Relaxed crystal structures

TmIr2 (Fd-3m), relaxed in r2SCAN:
{"group": "Fd-3m", "origin": 2, "cell": {"a": 7.478}, "sites": [["Tm", "8a", 0.125, 0.125, 0.125], ["Ir", "16d", 0.5, 0.5, 0.5]]}

LiIr (P-6m2), relaxed in r2SCAN:
{"group": "P-6m2", "cell": {"a": 2.648, "c": 4.365}, "sites": [["Li", "1a", 0, 0, 0], ["Ir", "1d", "1/3", "2/3", 0.5]]}

Mg2Ir5B2As (P4/mbm), relaxed in r2SCAN:
{"group": "P4/mbm", "cell": {"a": 9.393, "c": 2.963}, "sites": [["Mg", "4g", 0.1747, 0.6747, 0], ["Ir", "2c", 0, 0.5, 0.5], ["Ir", "8j", 0.0734, 0.215, 0.5], ["B", "4g", 0.3748, 0.8748, 0], ["As", "2a", 0, 0, 0]]}

Mg2Ir5AlB2 (P4/mbm), relaxed in r2SCAN:
{"group": "P4/mbm", "cell": {"a": 9.387, "c": 2.919}, "sites": [["Mg", "4g", 0.1766, 0.6766, 0], ["Ir", "2c", 0, 0.5, 0.5], ["Ir", "8j", 0.0712, 0.2141, 0.5], ["Al", "2a", 0, 0, 0], ["B", "4g", 0.3741, 0.8741, 0]]}

Sc2VIr5B2 (P4/mbm), relaxed in r2SCAN:
{"group": "P4/mbm", "cell": {"a": 9.37, "c": 3.065}, "sites": [["Sc", "4g", 0.1765, 0.6765, 0], ["V", "2a", 0, 0, 0], ["Ir", "2c", 0, 0.5, 0.5], ["Ir", "8j", 0.0706, 0.2184, 0.5], ["B", "4g", 0.3775, 0.8775, 0]]}

LaIr3 (R-3m), relaxed in r2SCAN:
{"group": "R-3m", "cell": {"a": 5.388, "c": 26.555}, "sites": [["La", "3a", 0, 0, 0], ["La", "6c", 0, 0, 0.1395], ["Ir", "3b", 0, 0, 0.5], ["Ir", "6c", 0, 0, 0.3313], ["Ir", "18h", 0.164, 0.836, 0.4133]]}
